Relaxed crystal structures

Ba5Mn3As2F10 (P4mm), relaxed in r2SCAN+U:
{"group": "P4mm", "cell": {"a": 4.277, "c": 20.763}, "sites": [["Mn", "2c", 0.5, 0, 0], ["As", "1b", 0.5, 0.5, 0.0727], ["Ba", "1a", 0, 0, 0.1592], ["F", "2c", 0.5, 0, 0.2325], ["Ba", "1b", 0.5, 0.5, 0.3056], ["F", "1a", 0, 0, 0.3257], ["Mn", "1a", 0, 0, 0.423], ["F", "2c", 0.5, 0, 0.423], ["F", "1a", 0, 0, 0.5203], ["Ba", "1b", 0.5, 0.5, 0.5407], ["F", "2c", 0.5, 0, 0.6147], ["Ba", "1a", 0, 0, 0.6899], ["F", "2c", 0.5, 0, 0.7657], ["Ba", "1b", 0.5, 0.5, 0.8407], ["As", "1a", 0, 0, 0.9273]]}

Ca5Mn3As2F10 (Cm), relaxed in r2SCAN+U:
{"group": "Cm", "cell": {"a": 39.714, "b": 3.933, "c": 3.911, "beta": 90.32}, "sites": [["Ca", "2a", 0, 0, 0], ["Ca", "2a", 0.1341, 0, 0.0078], ["Ca", "2a", 0.2699, 0, 0.0214], ["Ca", "2a", 0.5662, 0, 0.5039], ["Ca", "2a", 0.7019, 0, 0.512], ["Mn", "2a", 0.4189, 0, 0.9956], ["Mn", "2a", 0.8345, 0, 0.4959], ["Mn", "2a", 0.9193, 0, 0.4954], ["As", "2a", 0.4604, 0, 0.4978], ["As", "2a", 0.8785, 0, 0.9938], ["F", "2a", 0.0331, 0, 0.502], ["F", "2a", 0.1007, 0, 0.5059], ["F", "2a", 0.1691, 0, 0.5097], ["F", "2a", 0.238, 0, 0.5168], ["F", "2a", 0.3087, 0, 0.538], ["F", "2a", 0.5326, 0, 0.002], ["F", "2a", 0.5999, 0, 0.0058], ["F", "2a", 0.6671, 0, 0.0097], ["F", "2a", 0.734, 0, 0.0127], ["F", "2a", 0.7992, 0, 0.063]]}

Sr3MnAsF5 (R3m), relaxed in r2SCAN+U:
{"group": "R3m", "cell": {"a": 4.188, "c": 36.319}, "sites": [["Sr", "3a", 0, 0, 0], ["F", "3a", "1/3", "2/3", 0.0228], ["F", "3a", 0, 0, 0.0687], ["Sr", "3a", "1/3", "2/3", 0.0912], ["F", "3a", "2/3", "1/3", 0.1133], ["F", "3a", "1/3", "2/3", 0.1587], ["Sr", "3a", "2/3", "1/3", 0.1814], ["F", "3a", 0, 0, 0.1991], ["Mn", "3a", 0, 0, 0.258], ["As", "3a", "1/3", "2/3", 0.2762]]}

Sr5Mn3As2F10 (Cm), relaxed in r2SCAN+U:
{"group": "Cm", "cell": {"a": 41.167, "b": 4.123, "c": 4.113, "beta": 90.21}, "sites": [["Sr", "2a", 0, 0, 0], ["Sr", "2a", 0.1389, 0, 0.0052], ["Sr", "2a", 0.2789, 0, 0.0278], ["Sr", "2a", 0.5688, 0, 0.5025], ["Sr", "2a", 0.7089, 0, 0.5089], ["Mn", "2a", 0.4207, 0, 0.9978], ["Mn", "2a", 0.8436, 0, 0.5005], ["Mn", "2a", 0.9215, 0, 0.4973], ["As", "2a", 0.4592, 0, 0.4987], ["As", "2a", 0.8836, 0, 0.9964], ["F", "2a", 0.034, 0, 0.5013], ["F", "2a", 0.1038, 0, 0.5038], ["F", "2a", 0.1743, 0, 0.5063], ["F", "2a", 0.2453, 0, 0.5207], ["F", "2a", 0.3212, 0, 0.5779], ["F", "2a", 0.5338, 0, 0.0012], ["F", "2a", 0.6035, 0, 0.0038], ["F", "2a", 0.6732, 0, 0.0067], ["F", "2a", 0.7422, 0, 0.0075], ["F", "2a", 0.8056, 0, 0.1757]]}
